Relaxed surfaces of SrMnO3 (Pnma)

Miller indices refer to the conventional cell with roughly a = 4.9 Å, b = 5.4 Å, c = 9.2 Å. A slab's termination, or an adsorbate's site, needn't be the most stable one. Unless it was free, the lattice is the bulk crystal's, which may come from another functional.

A (011) slab (24 Mn, 72 O and 24 Sr atoms), relaxed in r2SCAN+rVV10:
120
Lattice="4.8381 0 0 0 21.5798 0 0 0 27.9706" pbc="T T F"
O 3.206 1.312 7.804
O 4.046 6.707 7.805
O 3.206 12.102 7.804
O 4.046 17.497 7.805
Sr 3.633 4.008 7.961
Sr 3.62 9.403 7.961
Sr 3.633 14.798 7.961
Sr 3.62 20.192 7.961
O 0.749 0.007 8.573
O 0.752 2.611 8.575
O 1.664 5.402 8.573
O 1.662 8.006 8.576
O 0.749 10.797 8.573
O 0.752 13.401 8.575
O 1.664 16.192 8.573
O 1.662 18.796 8.576
Mn 1.972 1.308 9.207
Mn 0.442 6.703 9.208
Mn 1.972 12.098 9.207
Mn 0.442 17.493 9.208
Mn 4.418 1.31 9.256
Mn 2.835 6.705 9.256
Mn 4.418 12.1 9.256
Mn 2.835 17.495 9.256
O 3.169 0.048 9.975
O 3.165 2.566 9.98
O 4.083 5.443 9.976
O 4.087 7.961 9.98
O 3.169 10.838 9.975
O 3.165 13.356 9.98
O 4.083 16.233 9.976
O 4.087 18.75 9.98
O 0.766 1.308 10.717
O 1.647 6.703 10.717
O 0.766 12.098 10.717
O 1.647 17.492 10.717
Sr 1.235 4 10.877
Sr 1.181 9.395 10.877
Sr 1.235 14.79 10.877
Sr 1.181 20.185 10.877
Sr 3.619 1.265 12.385
Sr 3.636 6.66 12.384
Sr 3.619 12.054 12.385
Sr 3.636 17.45 12.384
O 4.12 3.959 12.529
O 3.137 9.354 12.529
O 4.12 14.748 12.529
O 3.137 20.144 12.529
O 1.711 2.698 13.25
O 1.711 13.488 13.25
O 1.706 5.215 13.274
O 0.708 8.093 13.25
O 0.713 10.609 13.273
O 1.706 16.004 13.274
O 0.708 18.882 13.25
O 0.713 21.399 13.273
Mn 0.476 3.945 13.984
Mn 2.895 3.951 13.987
Mn 1.943 9.34 13.984
Mn 4.362 9.346 13.986
Mn 0.476 14.735 13.984
Mn 2.895 14.741 13.987
Mn 1.943 20.13 13.984
Mn 4.362 20.136 13.986
O 4.125 2.682 14.698
O 4.13 5.199 14.72
O 3.132 8.077 14.697
O 3.127 10.594 14.721
O 4.125 13.472 14.698
O 4.13 15.989 14.72
O 3.132 18.867 14.697
O 3.127 21.384 14.721
O 1.701 3.938 15.442
O 0.718 9.333 15.441
O 1.701 14.728 15.442
O 0.718 20.123 15.441
Sr 1.219 1.237 15.586
Sr 1.202 6.632 15.586
Sr 1.219 12.027 15.586
Sr 1.202 17.422 15.586
Sr 3.657 3.897 17.093
Sr 3.603 9.291 17.093
Sr 3.657 14.687 17.093
Sr 3.603 20.081 17.093
O 4.072 1.194 17.253
O 3.191 6.589 17.253
O 4.072 11.984 17.253
O 3.191 17.379 17.253
O 1.669 2.454 17.995
O 0.751 5.331 17.99
O 0.755 7.849 17.995
O 1.673 10.726 17.99
O 1.669 13.244 17.995
O 0.751 16.121 17.99
O 0.755 18.639 17.995
O 1.673 21.516 17.99
Mn 0.42 1.192 18.715
Mn 2.004 6.587 18.715
Mn 0.42 11.981 18.715
Mn 2.004 17.377 18.715
Mn 2.866 1.194 18.763
Mn 4.396 6.589 18.763
Mn 2.866 11.984 18.763
Mn 4.396 17.378 18.763
O 4.089 2.495 19.398
O 3.176 5.285 19.395
O 3.174 7.89 19.398
O 4.086 10.68 19.395
O 4.089 13.285 19.398
O 3.176 16.075 19.395
O 3.174 18.68 19.398
O 4.086 21.47 19.395
Sr 1.218 3.889 20.01
Sr 1.205 9.284 20.01
Sr 1.218 14.679 20.01
Sr 1.205 20.073 20.01
O 1.632 1.189 20.166
O 0.792 6.585 20.166
O 1.632 11.979 20.166
O 0.792 17.375 20.166

A (001) slab (16 Mn, 48 O and 16 Sr atoms), relaxed in r2SCAN+rVV10:
80
Lattice="4.8381 0 0 0 10.9196 0 0 0 32.437" pbc="T T F"
O 0.758 4.096 7.763
O 0.758 9.555 7.763
Sr 1.115 1.365 7.952
Sr 1.115 6.825 7.952
O 3.15 2.79 8.525
O 3.15 5.401 8.526
O 3.15 8.249 8.525
O 3.15 10.861 8.526
Mn 1.978 4.095 9.203
Mn 4.365 4.095 9.167
Mn 1.978 9.555 9.203
Mn 4.365 9.555 9.167
O 0.729 2.838 9.938
O 0.729 5.352 9.938
O 0.729 8.298 9.938
O 0.729 10.812 9.938
O 3.159 4.094 10.671
O 3.159 9.554 10.671
Sr 3.628 1.365 10.813
Sr 3.628 6.825 10.813
Sr 1.222 4.095 12.321
Sr 1.222 9.555 12.321
O 1.697 1.366 12.439
O 1.697 6.826 12.439
O 4.115 0.107 13.167
O 4.115 2.623 13.168
O 4.115 5.567 13.167
O 4.115 8.083 13.168
Mn 0.467 1.365 13.892
Mn 2.884 1.365 13.9
Mn 0.467 6.825 13.892
Mn 2.884 6.825 13.9
O 1.695 0.106 14.621
O 1.695 2.623 14.622
O 1.695 5.566 14.621
O 1.695 8.083 14.622
O 4.119 1.364 15.346
O 4.119 6.824 15.346
Sr 3.646 4.095 15.423
Sr 3.646 9.555 15.423
Sr 1.192 1.365 17.014
Sr 1.192 6.825 17.014
O 0.72 4.095 17.091
O 0.72 9.555 17.091
O 3.143 2.837 17.815
O 3.143 5.353 17.816
O 3.143 8.297 17.815
O 3.143 10.813 17.816
Mn 1.954 4.095 18.537
Mn 4.371 4.095 18.545
Mn 1.954 9.555 18.537
Mn 4.371 9.555 18.545
O 0.723 2.836 19.269
O 0.723 5.353 19.27
O 0.723 8.296 19.269
O 0.723 10.813 19.27
O 3.141 4.094 19.998
O 3.141 9.554 19.998
Sr 3.616 1.365 20.116
Sr 3.616 6.825 20.116
Sr 1.21 4.094 21.624
Sr 1.21 9.554 21.624
O 1.679 1.365 21.766
O 1.679 6.825 21.766
O 4.109 0.108 22.499
O 4.109 2.621 22.499
O 4.109 5.568 22.499
O 4.109 8.081 22.499
Mn 2.86 1.365 23.234
Mn 2.86 6.825 23.234
Mn 0.473 1.365 23.27
Mn 0.473 6.824 23.27
O 1.688 0.059 23.911
O 1.689 2.67 23.912
O 1.688 5.519 23.911
O 1.689 8.13 23.912
Sr 3.723 4.095 24.485
Sr 3.723 9.554 24.485
O 4.08 1.364 24.674
O 4.08 6.824 24.674

A (111) slab (32 Mn, 96 O and 32 Sr atoms), relaxed in r2SCAN+rVV10:
160
Lattice="10.489 0 0 4.4631 13.8905 0 0 0 28.8816" pbc="T T F"
O 7.797 1.209 7.87
O 5.792 2.795 7.892
O 10.029 8.155 7.87
O 8.024 9.741 7.892
Mn 6.083 1.109 8.104
Mn 8.315 8.055 8.104
O 4.088 0.724 8.445
O 8.345 6.009 8.421
O 6.32 7.67 8.445
O 10.577 12.955 8.421
O 10.687 2.15 8.752
Sr 7.961 3.528 8.799
O 2.31 4.96 8.756
O 12.918 9.095 8.752
Sr 10.192 10.473 8.799
O 4.541 11.905 8.756
Mn 1.282 3.639 9.098
Mn 3.514 10.584 9.098
Sr 4.053 6.883 9.154
Sr 6.285 13.828 9.154
O 5.864 5.101 9.556
Mn 7.115 6.553 9.637
Sr 10.547 6.666 9.648
O 8.095 12.047 9.556
Mn 9.347 13.498 9.637
Sr 12.778 13.611 9.648
Sr 4.399 3.001 9.826
Sr 6.631 9.947 9.826
O 6.078 1.05 9.952
O 8.31 7.995 9.953
O 10.504 4.179 10.214
O 12.735 11.124 10.214
O 1.991 2.641 10.386
O 4.222 9.587 10.386
Mn 10.555 2.263 10.62
Mn 12.786 9.208 10.62
O 8.751 2.048 10.915
O 10.982 8.993 10.915
O 0.183 0.441 10.994
O 2.415 7.386 10.994
O 3.626 0.149 11.099
O 7.809 5.489 11.132
O 5.858 7.094 11.099
O 10.04 12.434 11.132
Mn 5.996 5.27 11.406
Mn 8.227 12.215 11.406
O 4.107 4.979 11.73
O 6.339 11.925 11.73
O 6.069 3.37 11.8
O 8.3 10.315 11.8
O 10.499 6.465 12.189
O 12.731 13.41 12.189
Mn 9.441 0.982 12.369
Mn 11.673 7.927 12.369
Sr 5.84 0.889 12.483
O 10.634 2.445 12.513
Sr 1.774 4.394 12.506
Sr 8.071 7.834 12.483
O 12.866 9.39 12.513
Sr 4.006 11.339 12.506
O 3.641 2.461 12.924
O 5.873 9.407 12.924
Sr 8.389 3.965 13
Sr 10.621 10.911 13
Sr 2.052 0.456 13.072
Mn 4.862 3.934 13.101
Sr 4.284 7.401 13.072
Mn 7.093 10.879 13.101
O 6.034 5.374 13.326
O 8.265 12.32 13.326
O 8.234 1.522 13.696
O 10.465 8.467 13.696
O 12.414 6.89 13.752
O 14.645 13.836 13.752
Mn 10.557 6.6 14.083
Mn 12.789 13.546 14.083
O 10.668 4.754 14.422
O 8.726 6.355 14.377
O 12.899 11.699 14.422
O 10.957 13.3 14.377
O 5.558 2.854 14.504
O 3.615 4.455 14.46
O 7.789 9.799 14.504
O 5.847 11.4 14.46
Mn 3.726 2.608 14.799
Mn 5.958 9.554 14.799
O 1.87 2.318 15.13
O 4.101 9.264 15.13
O 3.818 0.742 15.185
O 6.049 7.687 15.186
O 8.249 3.834 15.555
O 10.481 10.78 15.555
Sr 9.999 1.808 15.809
Mn 9.422 5.275 15.78
Sr 12.231 8.753 15.809
Mn 11.653 12.22 15.78
Sr 5.894 5.243 15.882
Sr 8.125 12.189 15.882
O 10.642 6.747 15.958
O 12.874 13.693 15.958
Sr 6.212 1.375 16.398
Sr 2.02 4.815 16.376
O 3.649 6.764 16.369
Sr 8.444 8.32 16.398
Sr 4.251 11.76 16.376
O 5.881 13.709 16.369
Mn 2.611 1.282 16.513
Mn 4.842 8.227 16.513
O 3.784 2.744 16.693
O 6.015 9.689 16.693
O 8.215 5.839 17.082
O 10.446 12.784 17.082
O 10.176 4.229 17.152
O 12.408 11.175 17.152
Mn 8.288 3.939 17.476
Mn 10.519 10.884 17.476
O 6.474 3.72 17.749
O 8.706 10.665 17.749
O 8.425 2.115 17.782
O 10.657 9.06 17.782
O 1.38 1.823 17.888
O 3.611 8.768 17.888
O 3.301 0.215 17.967
O 5.533 7.161 17.967
Mn 1.497 0.001 18.261
Mn 3.729 6.946 18.261
O 12.292 6.567 18.496
O 14.524 13.513 18.496
O 3.78 5.03 18.667
O 6.011 11.975 18.667
O 5.973 1.214 18.929
O 8.205 8.159 18.929
Sr 9.884 6.207 19.055
Sr 12.116 13.153 19.055
Sr 3.736 2.543 19.233
Mn 7.168 2.656 19.245
Sr 5.968 9.488 19.233
Mn 9.4 9.601 19.245
O 8.42 4.107 19.325
O 10.651 11.053 19.325
Sr 10.23 2.326 19.727
Sr 12.462 9.271 19.727
Mn 2.512 5.57 19.784
Mn 4.744 12.515 19.783
O 1.365 0.113 20.129
O 1.484 4.249 20.125
Sr 6.323 5.681 20.082
O 3.597 7.059 20.129
O 3.716 11.194 20.125
Sr 8.554 12.626 20.082
O 7.964 1.539 20.437
O 10.195 8.484 20.437
O 5.938 3.199 20.461
O 8.169 10.145 20.461
Mn 5.969 1.154 20.778
Mn 8.2 8.099 20.778
O 4.255 1.054 21.011
O 8.491 6.413 20.99
O 6.486 7.999 21.011
O 10.722 13.359 20.99

A (110) slab (24 Mn, 72 O and 24 Sr atoms), relaxed in r2SCAN+rVV10:
120
Lattice="9.3066 0 0 0 14.5899 0 0 0 27.3383" pbc="T T F"
O 8.644 3.575 7.97
O 8.644 10.87 7.97
O 7.842 0.98 8.712
Mn 7.173 2.926 8.665
O 6.303 4.418 8.68
O 7.842 8.275 8.712
Mn 7.173 10.221 8.665
O 6.303 11.712 8.681
Sr 8.187 5.813 9.047
Sr 8.187 13.108 9.047
Sr 0.764 2.046 9.161
O 2.049 7.084 9.18
Sr 0.764 9.341 9.161
O 2.049 14.379 9.18
O 5.6 1.97 9.56
O 5.6 9.265 9.56
O 2.845 3.697 9.66
Mn 2.251 5.479 9.728
O 2.845 10.992 9.66
Mn 2.251 12.773 9.728
Mn 6.995 1.131 10.332
Mn 6.995 8.426 10.332
O 7.785 2.853 10.392
O 7.785 10.148 10.392
O 6.208 6.674 10.509
O 6.207 13.969 10.509
O 0.818 4.844 10.555
O 0.818 12.138 10.555
Sr 3.959 0.736 10.945
Sr 5.449 4.211 10.927
Sr 3.959 8.03 10.945
Sr 5.449 11.506 10.927
O 8.433 0.267 11.341
O 3.101 5.599 11.284
O 8.433 7.562 11.341
O 3.101 12.894 11.284
Mn 2.261 3.803 11.429
Mn 2.261 11.098 11.429
O 1.524 2.102 11.521
O 1.524 9.397 11.521
O 6.256 1.266 12.162
Mn 6.958 6.835 12.209
O 6.256 8.561 12.162
Mn 6.958 14.13 12.209
O 3.705 3.028 12.302
O 7.671 5.048 12.349
O 3.705 10.323 12.302
O 7.671 12.343 12.349
Sr 8.447 2.649 12.802
Sr 0.719 6.354 12.807
Sr 8.447 9.944 12.802
Sr 0.719 13.649 12.807
O 1.559 3.986 13.175
O 5.49 6.015 13.152
O 1.559 11.281 13.175
O 5.49 13.31 13.152
O 3.016 0.496 13.336
Mn 2.272 2.218 13.295
O 3.016 7.791 13.336
Mn 2.272 9.513 13.295
Mn 6.925 5.228 14.043
O 7.669 6.95 14.002
Mn 6.925 12.523 14.043
O 7.669 14.245 14.002
O 0.836 1.431 14.187
O 6.212 3.46 14.164
O 0.836 8.726 14.187
O 6.212 10.754 14.164
Sr 5.372 1.092 14.532
Sr 3.794 4.797 14.537
Sr 5.372 8.387 14.532
Sr 3.794 12.092 14.537
O 3.018 2.398 14.989
O 8.358 4.418 15.036
O 3.018 9.693 14.989
O 8.358 11.713 15.036
Mn 2.305 0.611 15.13
Mn 2.305 7.906 15.13
O 1.603 6.18 15.176
O 1.603 13.475 15.176
O 6.177 5.344 15.817
O 6.177 12.639 15.817
Mn 6.914 3.643 15.91
Mn 6.914 10.937 15.91
O 3.78 7.179 15.998
O 3.78 14.474 15.998
O 7.754 1.847 16.054
O 7.754 9.142 16.054
Sr 0.796 3.235 16.411
Sr 8.613 6.71 16.393
Sr 0.796 10.53 16.411
Sr 8.613 14.005 16.393
O 1.554 0.772 16.829
O 5.472 2.602 16.783
O 1.554 8.067 16.829
O 5.471 9.897 16.783
O 3.132 4.593 16.947
O 3.132 11.887 16.947
Mn 2.341 6.314 17.007
Mn 2.341 13.61 17.007
Mn 6.904 1.967 17.61
Mn 6.904 9.262 17.61
O 7.498 3.749 17.678
O 7.498 11.044 17.678
O 0.947 5.476 17.778
O 0.947 12.771 17.778
O 6.702 0.362 18.159
Sr 5.417 5.4 18.177
O 6.702 7.657 18.158
Sr 5.417 12.695 18.177
Sr 3.534 1.633 18.292
Sr 3.534 8.928 18.292
O 3.189 6.466 18.626
O 3.189 13.761 18.626
O 1.65 3.028 18.658
Mn 2.52 4.52 18.673
O 1.65 10.323 18.658
Mn 2.52 11.815 18.673
O 3.991 3.871 19.368
O 3.991 11.166 19.368

A (112) slab (32 Mn, 96 O and 32 Sr atoms), relaxed in r2SCAN+rVV10:
160
Lattice="13.4253 0 0 -6.4514 12.8152 0 0 0 26.6791" pbc="T T F"
O 7.613 0.432 7.899
O 0.263 5.289 7.904
O -2.325 6.84 7.899
O 3.75 11.696 7.904
O 3.651 5.589 8.08
O 7.138 11.997 8.08
Mn 2.046 4.987 8.238
Mn 5.533 11.395 8.238
O 4.932 0.2 8.268
O 8.419 6.608 8.268
Mn 6.444 1.451 8.648
Mn -3.495 7.859 8.648
O 1.624 3.314 8.652
Sr 5.951 4.835 8.653
Sr 10.104 4.803 8.719
O 5.111 9.722 8.652
Sr -3.988 11.242 8.653
Sr 0.166 11.21 8.719
O 7.532 2.851 8.911
O -2.406 9.258 8.911
O -1.255 2.975 9.093
O 2.232 9.383 9.093
Mn 0.143 4.202 9.407
Mn 3.63 10.609 9.407
Sr 9.431 0.954 9.482
O 4.903 2.5 9.484
Sr -0.507 7.361 9.482
O 8.39 8.908 9.484
O 2.601 0.768 9.848
O 6.088 7.176 9.848
Mn 4.496 0.753 9.937
O 1.641 5.462 9.917
Mn 7.983 7.16 9.937
O 5.128 11.87 9.917
Sr 0.062 0.82 10.073
Sr 3.549 7.227 10.073
O 6.387 0.628 10.271
O 9.874 7.035 10.271
O -1.217 5.133 10.361
O 2.27 11.54 10.361
O 7.634 5.332 10.58
O -2.304 11.74 10.58
O 9.963 3.441 10.755
O 0.024 9.849 10.755
Mn -1.577 3.35 10.921
Mn 1.91 9.757 10.921
Sr 2.872 3.272 10.986
O 4.891 4.982 11.036
Sr 6.359 9.679 10.986
O -5.047 11.389 11.036
O 0.297 3.257 11.069
O 3.784 9.664 11.069
O 11.506 1.573 11.448
O 1.567 7.98 11.448
Sr 6.775 3.001 11.466
Mn 6.288 6.256 11.474
Sr -3.164 9.408 11.466
Mn -3.651 12.664 11.474
O 4.11 1.099 11.846
O 7.597 7.507 11.846
O 8.765 1.211 11.987
O -1.174 7.619 11.986
O 1.363 0.732 12.377
Mn 10.121 2.463 12.369
Sr 9.569 5.644 12.405
O 4.85 7.14 12.377
Mn 0.183 8.871 12.369
Sr -0.37 12.052 12.405
O 11.49 3.73 12.744
O 2.622 5.44 12.707
O 1.551 10.138 12.744
O 6.109 11.847 12.707
Sr 0.073 5.357 12.818
Sr 3.56 11.765 12.818
Mn 4.51 5.361 12.864
Mn -5.428 11.769 12.864
O 6.379 5.26 13.084
O -3.56 11.668 13.084
O 8.74 3.365 13.286
O -1.198 9.772 13.286
O 4.163 3.57 13.393
O 7.65 9.978 13.393
O 6.524 1.675 13.595
O -3.414 8.082 13.595
Mn 8.392 1.574 13.816
Mn -1.546 7.982 13.816
Sr -0.595 1.578 13.861
O 1.413 3.205 13.935
Sr 2.892 7.985 13.861
O 4.9 9.612 13.935
O 10.281 1.495 13.972
O 0.343 7.903 13.972
Sr 3.334 1.291 14.274
Mn 2.782 4.472 14.31
O -1.886 6.203 14.302
Sr 6.821 7.699 14.274
Mn 6.269 10.879 14.31
O 1.601 12.61 14.302
O 4.138 5.724 14.693
O -5.8 12.132 14.693
O 8.793 5.836 14.833
O -1.146 12.243 14.833
Mn 6.615 0.679 15.205
Sr 6.128 3.934 15.213
O 1.397 5.362 15.231
Mn -3.323 7.086 15.205
Sr -3.81 10.342 15.213
O 4.884 11.77 15.231
O 8.012 1.953 15.643
O -0.82 3.678 15.611
O -1.927 8.361 15.643
O 2.667 10.086 15.611
Sr 10.031 3.663 15.693
Sr 0.093 10.071 15.693
Mn 1.054 3.585 15.758
Mn 4.541 9.993 15.758
O 2.94 3.494 15.924
O 6.427 9.901 15.924
O 5.269 1.603 16.099
O 8.756 8.01 16.099
O 0.694 1.802 16.318
O 4.181 8.21 16.318
O 6.516 6.307 16.408
O -3.423 12.715 16.408
Sr -0.585 6.115 16.606
Sr 2.902 12.523 16.606
Mn 8.407 6.182 16.742
Mn -1.531 12.59 16.742
O 11.262 1.473 16.762
O 10.302 6.167 16.831
O 1.324 7.881 16.762
O 0.364 12.574 16.831
O 7.999 4.435 17.196
Sr 3.472 5.981 17.197
O -1.939 10.842 17.196
Sr 6.959 12.389 17.197
Mn -0.666 2.734 17.272
Mn 2.821 9.141 17.272
O 0.732 3.96 17.586
O 4.219 10.368 17.586
O 5.37 4.084 17.768
O -4.568 10.492 17.768
Sr 2.798 2.132 17.96
Sr 6.952 2.1 18.026
O 11.278 3.621 18.028
Mn 6.459 5.484 18.032
Sr -2.986 8.508 18.026
Sr 6.285 8.54 17.96
O 1.34 10.029 18.028
Mn -3.479 11.892 18.032
O 4.484 0.327 18.411
Mn 10.857 1.948 18.441
O 7.97 6.735 18.411
Mn 0.919 8.355 18.441
O 9.252 1.346 18.599
O -0.686 7.754 18.599
O 1.802 0.095 18.78
O -0.786 1.646 18.775
O 5.289 6.503 18.78
O 2.701 8.054 18.775

A (214) slab (32 Mn, 96 O and 32 Sr atoms, net moment 4 μB), relaxed in r2SCAN+rVV10 with the first 60 atoms held:
160
Lattice="11.9434 0 0 -3.9196 12.8404 0 0 0 27.9083" pbc="T T F"
O 6.087 2.779 11.645
Mn 0.615 0.946 11.83
Mn 6.587 0.952 11.825
O 10.911 1.9 11.77
Sr 5.312 5.189 11.767
O 7.021 9.342 11.796
O 2.248 0.022 11.91
O -0.103 8.47 11.928
Mn 1.529 7.546 12.008
Mn 7.501 7.541 12.013
O 3.147 11.991 12.043
Sr 8.776 3.303 12.071
O 3.177 6.593 12.068
O 8.001 5.714 12.193
O 1.268 2.602 12.509
Sr 5.836 12.39 12.588
O 2.197 9.173 12.667
O 4.939 0.844 12.774
O 5.868 7.414 12.932
Sr -2.62 10.467 12.853
O -0.865 4.303 13.248
Mn -0.365 2.476 13.428
Mn 5.607 2.47 13.433
O 3.959 3.424 13.373
Sr -1.64 6.713 13.37
O 0.069 10.866 13.399
O 7.239 1.546 13.513
O 4.889 9.994 13.531
O 0.115 0.674 13.646
Mn 0.549 9.064 13.616
Mn 6.521 9.07 13.611
Sr 1.824 4.827 13.674
O 8.169 8.116 13.671
O 1.049 7.238 13.796
O 6.259 4.126 14.112
Sr 2.804 1.073 14.191
O 7.189 10.696 14.27
O 9.931 2.368 14.377
O -1.083 8.938 14.535
Sr 2.372 11.991 14.456
O 4.127 5.826 14.851
Mn 4.627 4 15.031
Mn 10.599 3.994 15.036
O 8.951 4.948 14.976
Sr 3.352 8.237 14.973
O 5.061 12.39 15.002
O 0.288 3.07 15.116
O -2.063 11.518 15.134
O 5.107 2.198 15.249
Mn -0.431 10.594 15.214
Mn 5.541 10.588 15.219
Sr 6.816 6.351 15.277
O 1.217 9.64 15.274
O 6.041 8.761 15.399
O -0.692 5.65 15.715
Sr 7.796 2.597 15.794
O 0.237 12.22 15.873
O 2.979 3.891 15.98
Sr 11.283 0.674 16.059
O 3.909 10.462 16.138
O 6.353 11.177 7.816
O 4.865 4.064 8.116
Sr 2.395 8.867 8.145
O -0.546 4.991 8.248
O -2.212 9.077 8.202
O 2.379 2.917 8.26
O 9.447 3.04 8.334
Sr 6.038 6.232 8.306
O 2.331 5.699 8.454
O 8.851 6.053 8.473
O 4.929 9.085 8.518
O 4.268 12.763 8.497
Mn 3.25 4.232 8.582
Mn 9.854 4.638 8.631
Mn 4.867 10.871 8.586
O -2.967 11.658 8.608
Mn -1.377 10.497 8.728
O 0.233 9.688 8.762
Sr 7.098 2.352 8.912
Sr 10.743 0.387 8.985
Sr 7.671 9.63 9.358
O -0.653 12.317 9.403
O 3.007 10.725 9.478
Sr -0.809 7.557 9.64
O 4.366 6.577 9.843
O 7.254 4.556 9.88
O 1.075 1.278 10.048
O 5.925 0.457 10.144
O 2.068 7.915 10.222
Mn -2.291 12.262 10.162
Mn 3.643 12.3 10.155
Sr 0.468 3.747 10.305
Mn 2.722 6.174 10.31
O 6.914 7.126 10.287
O 5.299 11.33 10.295
O 3.138 4.245 10.375
O 9.95 4.832 10.391
Mn 8.331 5.92 10.372
O -1.861 10.433 10.48
Sr 3.662 1.652 10.574
O 8.23 1.124 10.91
Sr 0.866 10.9 10.924
O 9.182 7.533 11.094
O 0.93 5.926 11.206
Sr 4.383 8.884 11.171
O 7.945 12.184 11.165
O 9.154 7.365 16.522
Sr 8.387 9.736 16.462
O 1.96 1.026 16.614
Mn 3.631 5.519 16.638
Mn 9.62 5.538 16.639
O 2.002 6.471 16.61
O 6.901 0.249 16.742
O 5.281 4.589 16.723
O 10.113 3.721 16.837
Mn -1.412 12.116 16.825
Mn 4.563 12.137 16.817
Sr -0.116 7.84 16.859
O 6.229 11.157 16.902
O -0.9 10.274 17.038
O 4.312 7.168 17.318
O 9.217 0.875 17.454
Sr 0.866 4.116 17.572
O 7.954 5.457 17.608
O -3.024 11.878 17.798
Sr 4.356 2.29 17.878
O 2.15 8.981 18.014
Sr 1.495 11.438 18.043
O 6.972 8.103 18.148
O 7.241 2.652 18.183
O -0.18 1.555 18.332
O -1.704 6.06 18.338
Mn 2.695 7.034 18.294
Mn 8.66 7.003 18.331
Sr 4.792 9.387 18.315
Mn 1.473 0.768 18.463
Mn 7.604 0.884 18.475
O 3.175 5.259 18.451
O -0.701 12.692 18.45
O 4.118 11.796 18.606
O 2.138 2.409 19.02
Sr 5.758 5.574 18.986
Sr 9.49 3.619 19.143
O 1.003 7.087 19.133
O 9.218 8.771 19.053
O 5.934 0.746 19.303
Sr 6.53 12.497 19.392
Mn 1.637 8.638 19.693
Mn 7.588 8.607 19.729
Sr -1.668 10.89 19.791
O 3.318 7.844 19.864
O 7.889 6.799 20.031
O 0.619 9.989 20.02
O 8.395 1.432 20.078
O 5.415 3.481 20.141
O -0.208 3.726 20.066
O 6.765 10.076 20.059
O 0.99 0.325 20.231
Mn 0.66 2.251 20.156
Mn 6.612 2.25 20.158
